Relaxed point defects in V2Te2O9 (Fdd2)

Each is one defect in a periodic cell, named by the atoms that it adds and removes. Nearby atoms may have rearranged, and its site needn't be the most stable one. Unless it was free, the lattice is the bulk crystal's, which may come from another functional.

Cr in place of one V atom (CrO72Te16V15, atomic moments summing to 0.9 μB), loosely relaxed in r2SCAN:
104
Lattice="6.8204 0 7.1912 10.2306 0 -3.5956 3.4102 14.123 0" pbc="T T T"
O 11.679 10.123 -3.074
O 10.246 0.019 -2.767
O 11.212 12.814 -2.793
Te 8.996 1.36 -2.162
O 10.258 2.738 -2.194
O 10.092 5.458 -2.116
O 13.612 11.434 -2.15
V 12.325 2.607 -1.909
V 11.59 11.583 -1.807
O 7.082 3.052 -1.317
O 9.986 11.079 -1.274
O 7.545 5.729 -1.035
O 11.947 7.064 -0.976
O 9.521 8.401 -1.03
O 5.092 7.042 -0.937
O 11.797 1.588 -0.382
O 5.141 4.324 -0.36
Te 10.706 5.714 -0.369
O 5.081 9.761 -0.357
O 5.013 1.538 -0.342
O 11.99 4.351 -0.316
Te 3.855 5.682 -0.327
Te 6.347 8.379 -0.346
Te 13.189 8.404 -0.349
O 11.915 9.775 -0.343
O 5.264 12.55 -0.32
O 12.082 12.559 -0.296
V 7.181 4.488 -0.053
V 13.999 4.501 -0.009
V 3.051 9.625 -0.017
V 9.885 9.621 -0.022
O 1.938 4.009 0.497
O 8.775 4.015 0.503
O 8.28 10.097 0.519
O 15.09 10.113 0.526
O 2.475 1.341 0.73
O 13.636 -0.001 0.81
O 9.266 1.339 0.796
O 7.807 12.772 0.786
O 14.615 12.802 0.796
O 10.234 14.115 0.89
Te 5.565 1.345 1.439
Te 12.375 1.35 1.377
O 6.852 2.707 1.439
O 13.683 2.703 1.408
Te 4.666 12.8 1.437
O 6.654 5.489 1.454
O 13.52 5.491 1.517
O 10.387 8.62 1.481
O 3.568 8.653 1.496
O 10.21 11.4 1.457
O 17.017 11.42 1.452
Te 11.484 12.772 1.47
V 15.695 2.542 1.762
V 8.876 2.565 1.786
V 8.175 11.544 1.782
V 14.991 11.571 1.784
O 3.689 3.079 2.274
O 10.476 3.087 2.313
O 6.569 11.064 2.32
O 13.39 11.068 2.321
O 4.142 5.748 2.617
O 10.941 5.774 2.621
O 8.509 7.064 2.61
O 6.091 8.38 2.609
O 12.942 8.379 2.583
O 15.39 7.057 2.703
O 8.534 4.362 3.233
Te 7.254 5.728 3.211
Te 9.77 8.381 3.234
O 8.498 9.758 3.247
O 8.397 1.578 3.293
O 15.189 1.569 3.274
O 15.383 4.35 3.26
Te 14.107 5.741 3.273
Te 16.618 8.44 3.282
O 15.321 9.785 3.272
O 8.678 12.539 3.289
O 15.485 12.556 3.294
Cr 17.323 4.492 3.537
V 10.571 4.519 3.581
V 6.463 9.619 3.587
V 13.289 9.612 3.581
O 5.382 4.005 4.112
O 12.177 4.039 4.114
O 11.683 10.09 4.11
O 12.65 1.349 4.336
O 5.861 1.314 4.375
O 11.22 12.768 4.368
O 13.636 14.117 4.484
O 10.267 2.71 5.049
O 13.615 11.395 5.049
Te 8.062 12.793 5.037
Te 8.981 1.35 5.063
O 10.036 5.473 5.115
O 6.965 8.645 5.105
O 13.779 8.608 5.088
Te 14.889 12.77 5.059
V 12.287 2.558 5.351
V 11.584 11.547 5.371
O 7.07 3.04 5.927
O 9.975 11.069 5.907
O 7.491 5.671 6.175
O 9.49 8.386 6.2

Bi in place of one Te atom (BiO72Te15V16, charge -1), loosely relaxed in r2SCAN:
104
Lattice="6.8204 0 7.1912 10.2306 0 -3.5956 3.4102 14.123 0" pbc="T T T"
O 11.685 10.108 -3.075
O 10.224 0.028 -2.789
O 11.217 12.783 -2.829
O 10.099 5.567 -2.294
Te 8.992 1.401 -2.201
O 10.264 2.774 -2.2
O 13.616 11.443 -2.147
V 12.341 2.618 -1.893
V 11.578 11.568 -1.816
O 7.042 3.063 -1.267
O 9.969 11.09 -1.285
O 9.514 8.405 -1.019
O 7.589 5.734 -0.943
O 5.121 7.058 -0.89
O 11.967 7.128 -0.913
O 11.813 1.529 -0.412
O 12.084 4.236 -0.399
Te 13.173 8.416 -0.365
O 5.098 9.791 -0.358
O 4.961 1.561 -0.285
O 5.127 4.363 -0.321
Te 3.835 5.72 -0.313
Te 6.366 8.411 -0.331
O 11.898 9.818 -0.334
O 5.271 12.569 -0.308
O 12.07 12.584 -0.324
Bi 10.533 5.703 -0.191
V 13.925 4.481 -0.086
V 7.145 4.5 0.021
V 3.062 9.633 -0.022
V 9.895 9.626 -0.021
O 1.993 4.034 0.449
O 8.289 10.126 0.522
O 8.735 3.955 0.557
O 15.142 10.151 0.554
O 2.404 1.363 0.696
O 9.249 1.282 0.838
O 7.811 12.802 0.798
O 14.623 12.811 0.814
O 17.049 14.113 0.81
O 10.217 14.121 0.883
Te 12.385 1.349 1.362
O 13.671 2.704 1.377
O 13.504 5.499 1.449
Te 4.649 12.824 1.439
Te 11.482 12.798 1.444
Te 5.52 1.331 1.493
O 6.82 2.678 1.49
O 6.676 5.465 1.527
O 10.344 8.585 1.481
O 3.578 8.674 1.468
O 10.219 11.408 1.452
O 17.058 11.446 1.483
V 15.738 2.569 1.696
V 8.848 2.512 1.82
V 8.189 11.569 1.784
V 15.015 11.585 1.802
O 3.759 2.992 2.204
O 10.442 3.044 2.341
O 6.591 11.09 2.334
O 13.42 11.067 2.34
O 4.121 5.702 2.527
O 10.926 5.7 2.572
O 15.346 7.068 2.609
O 6.095 8.417 2.602
O 12.924 8.388 2.591
O 8.498 7.035 2.736
O 15.186 1.594 3.243
O 15.387 4.328 3.161
Te 14.12 5.705 3.199
O 8.372 1.546 3.327
O 8.522 4.334 3.309
Te 7.223 5.676 3.316
Te 9.771 8.377 3.26
Te 16.613 8.376 3.257
O 8.516 9.766 3.259
O 15.344 9.753 3.281
O 8.704 12.549 3.294
O 15.493 12.566 3.316
V 10.566 4.486 3.602
V 17.39 4.569 3.553
V 6.492 9.637 3.594
V 13.306 9.614 3.583
O 5.365 3.977 4.05
O 12.166 3.987 4.117
O 11.706 10.11 4.123
O 5.838 1.287 4.338
O 12.652 1.31 4.415
O 11.238 12.782 4.372
O 10.219 0.005 4.514
Te 8.096 12.822 5.045
Te 8.946 1.347 5.105
O 10.237 2.707 5.077
O 10.113 5.506 5.093
O 6.989 8.646 5.102
O 13.786 8.612 5.094
O 13.631 11.409 5.073
Te 14.894 12.795 5.078
V 12.268 2.541 5.397
V 11.598 11.561 5.376
O 7.098 3.006 5.852
O 9.985 11.097 5.915
O 7.542 5.705 6.029
O 9.524 8.413 6.158

Bi in place of one Te atom (BiO72Te15V16, charge +1), loosely relaxed in r2SCAN:
104
Lattice="6.8204 0 7.1912 10.2306 0 -3.5956 3.4102 14.123 0" pbc="T T T"
O 11.573 10.088 -3.072
O 11.152 12.801 -2.798
O 10.215 0.021 -2.742
O 10.228 5.7 -2.421
O 10.252 2.83 -2.274
Te 9.003 1.42 -2.23
O 13.684 8.632 -2.084
O 13.497 11.369 -2.137
V 12.352 2.685 -2.031
V 11.474 11.555 -1.809
O 7.155 3.058 -1.357
O 9.855 11.124 -1.261
O 7.827 5.674 -0.975
O 5.248 7.102 -0.925
O 9.487 8.367 -0.929
O 11.902 1.42 -0.684
O 12.029 7.052 -0.659
O 12.111 4.106 -0.515
O 5.273 4.415 -0.444
Te 3.973 5.779 -0.446
O 5.052 1.625 -0.342
Te 6.378 8.527 -0.251
Te 13.141 8.478 -0.275
O 5.015 9.803 -0.295
O 11.797 9.812 -0.329
O 12.078 12.515 -0.307
Bi 10.537 5.619 -0.222
O 5.193 12.501 -0.201
V 13.958 4.391 -0.116
V 7.274 4.483 -0.01
V 2.984 9.61 0.028
V 9.841 9.62 0.039
O 2.264 1.525 0.153
O 2.007 4.073 0.424
O 8.212 10.134 0.547
O 8.808 3.853 0.587
O 15.088 10.221 0.613
O 7.779 12.827 0.848
O 10.246 14.071 0.765
O 17.037 14.052 0.766
O 14.587 12.879 0.923
O 9.259 1.191 1.037
Te 12.357 1.265 1.158
O 13.709 2.59 1.254
Te 5.593 1.256 1.412
O 13.595 5.4 1.391
Te 11.466 12.735 1.444
O 6.882 2.616 1.542
O 6.776 5.463 1.459
O 10.16 11.392 1.463
Te 4.547 12.73 1.526
V 15.705 2.425 1.59
O 10.303 8.643 1.553
O 17.189 8.698 1.563
O 16.991 11.466 1.611
V 8.132 11.568 1.828
V 14.961 11.639 1.909
V 8.845 2.46 1.964
O 3.746 2.902 2.04
O 10.956 5.665 2.341
O 10.455 3.012 2.418
O 6.527 11.101 2.369
O 13.352 11.085 2.376
O 4.171 5.561 2.463
O 15.365 7.062 2.606
O 5.995 8.427 2.685
O 12.894 8.374 2.697
O 8.496 7.069 2.771
O 15.504 4.266 3.061
Te 14.204 5.653 3.146
O 15.246 1.558 3.178
O 8.575 4.368 3.293
Te 7.256 5.695 3.28
Te 9.729 8.444 3.331
Te 16.572 8.458 3.307
O 8.437 9.79 3.291
O 15.284 9.813 3.302
O 8.675 12.484 3.349
O 15.302 12.692 3.441
V 10.622 4.558 3.501
V 17.383 4.605 3.517
O 8.408 1.578 3.582
V 13.258 9.639 3.646
V 6.416 9.661 3.653
O 5.405 3.815 3.991
O 12.218 4.055 4.033
O 11.656 10.132 4.179
O 5.796 1.155 4.252
O 12.561 1.419 4.304
O 11.149 12.798 4.455
O 10.254 5.687 4.942
O 9.948 0.149 5.143
Te 8.091 12.77 5.107
O 10.278 3.011 5.2
O 13.816 8.752 5.186
O 13.554 11.48 5.153
Te 14.796 12.854 5.245
V 12.344 2.639 5.349
Te 8.969 1.729 5.379
V 11.506 11.576 5.445
O 7.312 2.736 5.74
O 7.57 5.573 5.863
O 9.88 11.09 5.943
O 9.491 8.379 6.203

Co in place of one Te atom (CoO72Te15V16, charge -1, atomic moments summing to 3.8 μB), loosely relaxed in r2SCAN:
104
Lattice="6.8204 0 7.1912 10.2306 0 -3.5956 3.4102 14.123 0" pbc="T T T"
O 11.61 10.187 -3.061
O 13.743 14.036 -2.785
O 11.302 12.864 -2.609
Te 9.081 1.299 -2.355
O 10.372 2.654 -2.318
O 9.919 5.37 -2.176
O 13.358 8.335 -2.174
O 13.61 11.281 -2.058
V 11.594 11.534 -1.719
O 7.18 3.23 -1.37
O 9.954 11.151 -1.202
O 9.246 8.517 -1.062
O 7.437 5.9 -1.003
O 14.107 5.8 -0.941
O 4.974 7.028 -0.857
O 12.072 1.339 -0.633
Co 10.598 5.212 -0.508
O 11.465 6.855 -0.465
O 5.25 1.524 -0.45
O 12.028 4.069 -0.367
Te 6.26 8.332 -0.356
O 11.728 9.615 -0.36
O 5.186 4.298 -0.344
Te 12.858 8.089 -0.34
O 4.947 9.672 -0.268
Te 3.824 5.575 -0.233
V 7.263 4.599 -0.057
O 5.399 12.371 -0.092
O 12.226 12.379 -0.149
V 13.822 4.453 -0.043
V 2.95 9.554 0.028
V 9.76 9.618 -0.001
O 2.578 1.449 0.407
O 1.97 4.094 0.428
O 8.988 4.318 0.394
O 9.522 1.592 0.545
O 8.225 10.3 0.579
O 15.072 10.284 0.581
O 7.052 0.043 0.855
O 17.194 14.071 0.858
O 7.933 12.993 1.041
O 14.716 12.954 1.046
Te 12.477 1.278 1.199
O 13.78 2.627 1.242
Te 5.788 1.396 1.344
O 7.089 2.779 1.3
O 17.019 8.578 1.426
O 13.383 5.338 1.545
O 6.663 5.476 1.497
O 10.134 8.602 1.489
V 2.212 2.549 1.555
O 10.24 11.424 1.555
O 17.059 11.397 1.598
Te 4.659 12.659 1.596
Te 11.576 12.723 1.57
V 9.062 2.666 1.666
V 8.218 11.642 1.907
V 15.035 11.613 1.921
O 3.783 3.098 2.078
O 10.588 3.278 2.244
O 6.57 11.23 2.422
O 13.387 11.188 2.419
O 12.752 8.538 2.503
O 5.912 8.58 2.48
O 15.183 7.039 2.586
O 10.885 5.954 2.765
O 8.352 7.083 2.811
O 15.392 1.457 3.042
O 8.704 1.518 3.07
O 8.559 4.342 3.228
O 15.343 4.268 3.159
Te 16.463 8.318 3.191
Te 7.185 5.62 3.299
Te 14.036 5.609 3.268
Te 9.656 8.391 3.282
O 15.212 9.717 3.268
O 8.383 9.772 3.288
V 17.339 4.558 3.548
O 8.826 12.434 3.494
O 15.596 12.442 3.508
V 10.574 4.61 3.615
V 6.377 9.683 3.574
V 13.197 9.654 3.587
O 5.336 4.031 3.966
O 6.064 1.412 4.119
O 12.22 4.153 4.1
O 12.831 1.504 4.202
O 11.628 10.238 4.159
O 11.292 12.919 4.642
O 13.765 14.11 4.556
Te 9.087 1.359 4.929
O 10.395 2.702 4.97
O 13.558 8.552 5.035
V 5.583 2.577 5.153
O 10.005 5.396 5.201
O 13.622 11.357 5.164
Te 8.152 12.72 5.212
Te 14.925 12.695 5.234
V 12.413 2.631 5.285
V 11.584 11.577 5.513
O 7.111 3.167 5.755
O 9.959 11.153 6.022
O 9.349 8.515 6.052
O 7.437 5.859 6.203

Co in place of one Te atom (CoO72Te15V16, charge +1, atomic moments summing to 3.7 μB), loosely relaxed in r2SCAN:
104
Lattice="6.8204 0 7.1912 10.2306 0 -3.5956 3.4102 14.123 0" pbc="T T T"
O 11.62 10.18 -3.058
O 13.763 14.029 -2.751
O 11.313 12.873 -2.612
Te 9.056 1.213 -2.295
O 10.331 2.598 -2.301
O 10.025 5.322 -2.074
O 13.386 8.331 -2.131
O 13.621 11.271 -2.059
V 12.309 2.503 -2.011
V 11.609 11.542 -1.721
O 7.211 3.187 -1.381
O 9.972 11.143 -1.21
O 7.485 5.843 -1.116
O 9.28 8.501 -1.022
O 14.148 5.831 -0.904
O 5.02 7.009 -0.877
O 11.991 1.401 -0.536
O 5.257 1.498 -0.5
O 11.81 4.214 -0.365
O 5.226 4.279 -0.352
Co 10.588 5.344 -0.446
Te 6.286 8.348 -0.356
O 11.771 9.628 -0.351
O 11.431 6.884 -0.266
Te 12.932 8.159 -0.302
O 4.952 9.661 -0.268
Te 3.882 5.582 -0.25
O 12.223 12.383 -0.152
V 7.286 4.587 -0.112
O 5.389 12.367 -0.12
V 13.976 4.483 0.015
V 2.955 9.555 0.029
V 9.755 9.649 0.012
O 9.021 4.362 0.391
O 2.603 1.425 0.5
O 9.496 1.612 0.54
O 1.889 4.049 0.454
O 15.041 10.244 0.544
O 8.212 10.29 0.568
O 7.057 0.055 0.841
O 17.178 14.073 0.886
O 14.708 12.942 1.02
O 7.917 13.002 1.033
Te 12.455 1.247 1.283
Te 5.813 1.409 1.285
O 13.756 2.632 1.299
O 7.103 2.81 1.268
O 6.695 5.52 1.421
O 17.022 8.562 1.406
O 13.364 5.306 1.546
O 10.21 8.694 1.519
O 10.219 11.446 1.538
O 17.027 11.362 1.548
V 15.726 2.491 1.623
Te 4.695 12.623 1.594
Te 11.578 12.717 1.573
V 9.072 2.697 1.662
V 15.013 11.592 1.888
V 8.206 11.657 1.901
O 3.576 3.192 2.237
O 10.616 3.27 2.234
O 6.549 11.218 2.388
O 13.362 11.181 2.386
O 12.777 8.517 2.499
O 5.94 8.55 2.468
O 15.189 7.032 2.6
O 8.429 7.121 2.685
O 10.93 5.959 2.78
O 15.394 1.41 3.079
O 8.665 1.55 3.067
O 8.596 4.387 3.186
Te 7.258 5.71 3.206
Te 16.457 8.344 3.174
O 15.203 9.733 3.237
O 15.313 4.314 3.271
Te 13.987 5.654 3.282
Te 9.684 8.454 3.286
O 8.38 9.799 3.284
V 17.312 4.468 3.466
O 15.608 12.417 3.467
O 8.794 12.453 3.482
V 10.596 4.612 3.611
V 6.371 9.673 3.557
V 13.192 9.65 3.579
O 5.373 4.074 4.029
O 5.973 1.394 4.137
O 12.252 4.151 4.094
O 11.611 10.218 4.135
O 12.857 1.492 4.155
O 13.778 14.09 4.453
O 11.274 12.908 4.623
Te 9.125 1.337 4.89
O 10.426 2.684 4.939
O 13.578 8.566 5.032
O 13.603 11.349 5.119
V 12.441 2.615 5.243
O 10.016 5.372 5.209
Te 8.121 12.679 5.207
Te 14.917 12.676 5.182
V 11.575 11.569 5.494
O 7.058 3.137 5.76
O 9.952 11.12 6.003
O 9.351 8.467 6.103
O 7.404 5.816 6.215

Co in place of one Te atom (CoO72Te15V16, charge +3, atomic moments summing to 2.1 μB), loosely relaxed in r2SCAN:
104
Lattice="6.8204 0 7.1912 10.2306 0 -3.5956 3.4102 14.123 0" pbc="T T T"
O 11.684 10.284 -3.061
O 10.381 0.075 -2.705
O 11.302 13.01 -2.717
Te 9.053 1.363 -2.285
O 10.313 2.786 -2.252
O 13.65 11.495 -2.118
O 13.735 8.727 -2.048
V 12.371 2.579 -1.912
V 11.651 11.726 -1.78
O 10.213 6.063 -1.556
O 7.076 3.188 -1.296
O 10.038 11.249 -1.255
O 9.613 8.661 -1.229
O 7.488 5.843 -0.939
O 14.125 5.795 -0.939
O 5.028 7.092 -0.941
O 5.081 1.503 -0.483
O 11.875 1.473 -0.445
O 5.104 4.392 -0.355
Te 6.316 8.419 -0.38
O 5.053 9.799 -0.365
Te 3.805 5.739 -0.332
O 10.355 6.277 -0.344
O 11.986 9.932 -0.27
O 5.35 12.547 -0.264
Te 13.459 8.804 -0.186
O 12.17 12.621 -0.227
O 12 4.176 -0.141
V 9.918 9.729 -0.054
V 13.921 4.516 0.028
V 7.113 4.575 -0.009
V 3.029 9.696 0.01
O 14.894 10.072 0.327
O 8.284 10.184 0.444
O 1.945 4.076 0.537
O 2.562 1.415 0.635
O 9.212 1.394 0.597
O 8.785 4.1 0.558
Co 10.624 4.605 0.795
O 17.156 14.025 0.758
O 7.843 12.867 0.894
O 14.691 12.868 0.874
O 10.247 14.106 0.891
Te 12.456 1.196 1.307
Te 5.539 1.301 1.333
O 13.779 2.575 1.34
O 6.864 2.669 1.397
O 10.281 8.578 1.375
O 16.999 8.573 1.373
O 16.936 11.27 1.368
O 10.22 11.389 1.45
Te 4.758 12.803 1.494
Te 11.498 12.767 1.515
O 6.582 5.42 1.553
V 8.77 2.475 1.711
O 13.576 5.37 1.655
V 8.198 11.547 1.771
V 14.998 11.59 1.835
O 10.461 3.124 2.152
O 3.697 3.113 2.263
O 6.563 11.06 2.287
O 13.379 11.138 2.311
O 10.783 5.617 2.43
O 6.061 8.371 2.471
O 12.874 8.477 2.512
O 8.47 6.978 2.642
O 15.337 7.098 2.789
O 15.491 1.517 3.061
Te 9.743 8.309 3.138
O 8.566 1.424 3.167
Te 16.608 8.483 3.224
O 8.427 9.671 3.181
O 15.283 9.804 3.187
O 8.486 4.243 3.28
Te 7.224 5.627 3.305
O 15.587 12.508 3.313
V 17.376 4.287 3.381
Te 14.131 5.751 3.394
O 8.756 12.364 3.365
V 6.505 9.567 3.462
V 10.514 4.447 3.634
O 15.481 4.427 3.58
V 13.252 9.649 3.578
O 5.933 1.324 4.069
O 5.378 4.037 4.051
O 12.151 4.083 4.07
O 11.681 10.182 4.114
O 12.862 1.462 4.224
O 10.4 0 4.441
O 11.297 12.892 4.471
O 10.323 2.699 4.896
Te 9.093 1.26 4.978
O 13.733 8.601 5.037
V 5.47 2.465 5.107
O 10.035 5.488 5.055
O 13.663 11.401 5.054
Te 8.051 12.6 5.068
Te 14.986 12.715 5.098
V 12.365 2.577 5.284
V 11.613 11.606 5.416
O 7.14 3.131 5.653
O 9.985 11.142 5.914
O 9.405 8.472 6.232
O 7.441 5.759 6.343

Co in place of one Te atom (CoO72Te15V16, charge -3, atomic moments summing to 2 μB), loosely relaxed in r2SCAN:
104
Lattice="6.8204 0 7.1912 10.2306 0 -3.5956 3.4102 14.123 0" pbc="T T T"
O 11.639 10.206 -3.027
O 13.737 14.072 -2.722
O 11.309 12.869 -2.624
Te 9.064 1.355 -2.332
O 10.369 2.696 -2.294
O 10.01 5.419 -2.168
O 13.411 8.396 -2.139
O 13.635 11.335 -2.028
V 11.601 11.552 -1.714
O 7.207 3.243 -1.382
O 9.961 11.181 -1.188
O 9.294 8.547 -1.081
O 14.165 5.817 -0.902
O 7.453 5.927 -0.946
O 4.981 7.054 -0.892
O 12.082 1.377 -0.601
O 5.2 1.57 -0.489
O 11.512 6.935 -0.496
O 12.104 4.07 -0.382
O 5.18 4.307 -0.403
Co 10.587 5.233 -0.365
Te 3.804 5.58 -0.272
Te 12.881 8.128 -0.295
Te 6.267 8.321 -0.344
O 4.972 9.693 -0.259
O 11.752 9.677 -0.314
V 13.821 4.45 -0.054
O 5.379 12.423 -0.101
O 12.212 12.427 -0.149
V 7.235 4.586 -0.05
V 9.792 9.632 0.001
V 2.977 9.556 0.058
O 1.996 4.098 0.423
O 8.937 4.276 0.432
O 2.56 1.441 0.467
O 9.452 1.516 0.511
O 8.23 10.284 0.574
O 15.088 10.254 0.6
O 6.972 0.027 0.827
O 17.177 14.067 0.889
O 14.722 12.912 1.021
O 7.886 12.953 1.037
Te 12.494 1.335 1.227
O 13.825 2.648 1.237
Te 5.705 1.432 1.293
O 7.039 2.766 1.285
O 17.003 8.534 1.436
O 6.582 5.428 1.507
O 10.126 8.59 1.48
V 2.23 2.611 1.561
V 9.039 2.633 1.619
O 13.425 5.323 1.556
O 10.227 11.431 1.557
O 17.073 11.391 1.614
Te 4.679 12.712 1.604
Te 11.522 12.775 1.551
V 8.196 11.61 1.904
V 15.038 11.589 1.921
O 3.841 3.097 2.061
O 10.576 3.205 2.15
O 6.559 11.19 2.427
O 13.404 11.18 2.44
O 5.902 8.542 2.496
O 12.747 8.536 2.531
O 10.851 5.955 2.664
O 15.126 7.022 2.671
O 8.293 7.038 2.765
O 15.426 1.466 3.049
O 8.656 1.502 3.061
O 15.361 4.229 3.181
O 8.487 4.309 3.221
Te 16.451 8.246 3.212
Te 7.083 5.549 3.318
Te 13.985 5.503 3.312
Te 9.619 8.281 3.254
O 8.376 9.714 3.288
O 15.234 9.696 3.272
V 10.477 4.612 3.523
O 8.8 12.414 3.491
O 15.608 12.444 3.498
V 17.31 4.609 3.615
V 6.389 9.636 3.587
V 13.215 9.654 3.603
O 5.425 4.009 3.94
O 12.297 4.082 3.994
O 6.081 1.354 4.138
O 12.881 1.455 4.216
O 11.656 10.232 4.192
O 13.759 14.121 4.501
O 11.288 12.901 4.616
Te 9.082 1.391 4.902
O 10.394 2.727 4.888
V 5.658 2.573 5.141
O 13.609 8.585 5.064
V 12.433 2.696 5.177
O 9.981 5.448 5.191
O 13.643 11.4 5.182
Te 8.149 12.73 5.211
Te 14.935 12.75 5.214
V 11.588 11.583 5.52
O 7.173 3.12 5.745
O 9.971 11.157 6.037
O 9.356 8.511 6.096
O 7.384 5.867 6.182

Co in place of one Te atom (CoO72Te15V16, charge -2, atomic moments summing to 2.9 μB), loosely relaxed in r2SCAN:
104
Lattice="6.8204 0 7.1912 10.2306 0 -3.5956 3.4102 14.123 0" pbc="T T T"
O 11.615 10.202 -3.051
O 13.754 14.045 -2.806
O 11.314 12.873 -2.611
Te 9.098 1.323 -2.384
O 10.398 2.671 -2.34
O 10.001 5.394 -2.193
O 13.366 8.36 -2.182
O 13.62 11.295 -2.054
V 11.597 11.542 -1.717
O 7.155 3.248 -1.36
O 9.955 11.174 -1.198
O 9.253 8.544 -1.075
O 7.437 5.912 -0.96
O 14.116 5.797 -0.93
O 4.954 7.021 -0.856
O 12.101 1.319 -0.674
O 11.486 6.924 -0.49
O 5.244 1.521 -0.443
O 12.087 4.018 -0.381
Co 10.585 5.207 -0.384
Te 6.246 8.306 -0.367
O 5.145 4.298 -0.338
Te 12.866 8.108 -0.325
O 4.946 9.668 -0.284
O 11.733 9.659 -0.343
Te 3.774 5.564 -0.215
O 12.231 12.408 -0.152
V 13.802 4.428 -0.069
O 5.408 12.368 -0.093
V 7.232 4.603 -0.021
V 2.95 9.551 0.032
V 9.783 9.624 -0.004
O 2.59 1.445 0.393
O 2.015 4.101 0.404
O 8.932 4.297 0.449
O 9.508 1.595 0.546
O 8.244 10.32 0.581
O 15.08 10.297 0.585
O 17.194 14.063 0.848
O 7.043 0.045 0.872
O 7.935 12.996 1.048
O 14.72 12.955 1.059
Te 12.496 1.302 1.156
O 13.824 2.624 1.201
O 7.056 2.767 1.317
Te 5.757 1.389 1.362
O 17.003 8.566 1.413
V 2.243 2.579 1.52
O 6.613 5.461 1.524
O 10.114 8.592 1.484
O 13.384 5.303 1.555
O 10.255 11.434 1.564
O 17.068 11.399 1.609
Te 4.666 12.674 1.59
Te 11.583 12.741 1.57
V 9.036 2.663 1.67
V 8.225 11.64 1.905
V 15.043 11.614 1.931
O 3.835 3.086 2.042
O 10.558 3.284 2.254
O 6.574 11.239 2.425
O 13.397 11.187 2.429
O 12.744 8.539 2.494
O 5.899 8.598 2.467
O 15.154 7.031 2.582
O 10.846 5.945 2.755
O 8.317 7.067 2.813
O 15.407 1.463 3.019
O 8.697 1.51 3.078
O 15.371 4.251 3.145
Te 16.466 8.277 3.179
O 8.516 4.334 3.257
Te 7.123 5.593 3.337
Te 14.042 5.572 3.264
Te 9.626 8.354 3.273
O 15.217 9.69 3.265
O 8.375 9.76 3.287
O 8.835 12.421 3.5
O 15.603 12.435 3.523
V 10.539 4.61 3.626
V 17.322 4.608 3.584
V 13.205 9.643 3.583
V 6.377 9.687 3.568
O 5.397 4.018 3.934
O 6.1 1.383 4.095
O 12.189 4.155 4.106
O 12.824 1.518 4.207
O 11.641 10.233 4.164
O 11.305 12.904 4.635
O 13.762 14.108 4.563
Te 9.069 1.358 4.94
O 10.375 2.7 4.976
O 13.555 8.529 5.025
V 5.65 2.586 5.111
O 9.982 5.403 5.206
O 13.634 11.349 5.173
Te 8.158 12.725 5.213
Te 14.922 12.699 5.244
V 12.398 2.636 5.296
V 11.588 11.565 5.513
O 7.16 3.136 5.732
O 9.336 8.524 6.048
O 9.961 11.162 6.023
O 7.41 5.886 6.175

Co in place of one Te atom (CoO72Te15V16, atomic moments summing to 4.7 μB), loosely relaxed in r2SCAN:
104
Lattice="6.8204 0 7.1912 10.2306 0 -3.5956 3.4102 14.123 0" pbc="T T T"
O 11.608 10.193 -3.069
O 13.76 14.018 -2.776
O 11.319 12.875 -2.614
Te 9.082 1.24 -2.32
O 10.372 2.602 -2.313
O 13.337 8.323 -2.166
O 10.001 5.301 -2.095
O 13.615 11.261 -2.062
V 11.602 11.54 -1.724
O 7.196 3.218 -1.367
O 9.956 11.168 -1.213
O 9.239 8.535 -1.054
O 7.454 5.881 -1.044
O 14.109 5.799 -0.941
O 4.987 7.017 -0.864
O 12.042 1.35 -0.574
O 5.254 1.511 -0.478
O 11.917 4.131 -0.351
Co 10.597 5.271 -0.447
O 11.425 6.894 -0.369
Te 6.266 8.339 -0.369
O 11.733 9.646 -0.368
O 5.202 4.289 -0.343
Te 12.858 8.13 -0.326
O 4.937 9.66 -0.279
Te 3.846 5.576 -0.24
O 12.237 12.388 -0.159
V 7.265 4.598 -0.074
O 5.405 12.351 -0.095
V 13.911 4.454 -0.026
V 2.942 9.549 0.024
V 9.745 9.652 -0.004
O 1.946 4.052 0.438
O 8.993 4.353 0.418
O 2.605 1.417 0.467
O 9.511 1.615 0.536
O 8.217 10.325 0.575
O 15.062 10.283 0.557
O 7.069 0.056 0.832
O 17.199 14.066 0.892
O 14.722 12.959 1.049
O 7.939 13.025 1.059
Te 12.471 1.245 1.253
Te 5.804 1.393 1.308
O 13.765 2.622 1.275
O 7.092 2.794 1.285
O 17.01 8.561 1.398
O 13.359 5.307 1.537
O 6.661 5.496 1.473
O 10.164 8.659 1.491
O 10.239 11.45 1.547
V 2.159 2.503 1.585
V 15.762 2.534 1.608
O 17.051 11.371 1.581
Te 4.678 12.625 1.601
Te 11.592 12.729 1.564
V 9.062 2.687 1.661
V 15.03 11.604 1.909
V 8.225 11.668 1.914
O 3.699 3.129 2.156
O 10.597 3.274 2.243
O 6.57 11.242 2.412
O 13.376 11.191 2.4
O 12.749 8.535 2.485
O 5.921 8.588 2.454
O 15.184 7.027 2.576
O 8.392 7.107 2.73
O 10.902 5.952 2.765
O 15.401 1.428 3.067
O 8.678 1.533 3.065
O 15.328 4.289 3.219
O 8.575 4.366 3.214
Te 16.452 8.329 3.165
O 15.197 9.719 3.239
Te 14.006 5.624 3.263
Te 7.231 5.676 3.256
Te 9.673 8.429 3.272
O 8.382 9.787 3.284
V 17.346 4.494 3.514
O 8.824 12.44 3.505
O 15.613 12.417 3.499
V 10.585 4.609 3.613
V 6.374 9.687 3.557
V 13.185 9.653 3.572
O 5.341 4.065 4.011
O 6.012 1.423 4.13
O 12.238 4.155 4.099
O 11.614 10.237 4.139
O 12.857 1.505 4.177
O 13.78 14.097 4.486
O 11.293 12.924 4.65
Te 9.115 1.341 4.9
O 10.416 2.69 4.949
O 13.549 8.549 5.016
O 13.612 11.346 5.141
O 10.008 5.382 5.204
Te 8.148 12.687 5.228
Te 14.919 12.679 5.213
V 12.433 2.625 5.265
V 11.582 11.573 5.507
O 7.081 3.158 5.763
O 9.954 11.142 6.01
O 9.337 8.501 6.058
O 7.433 5.834 6.237
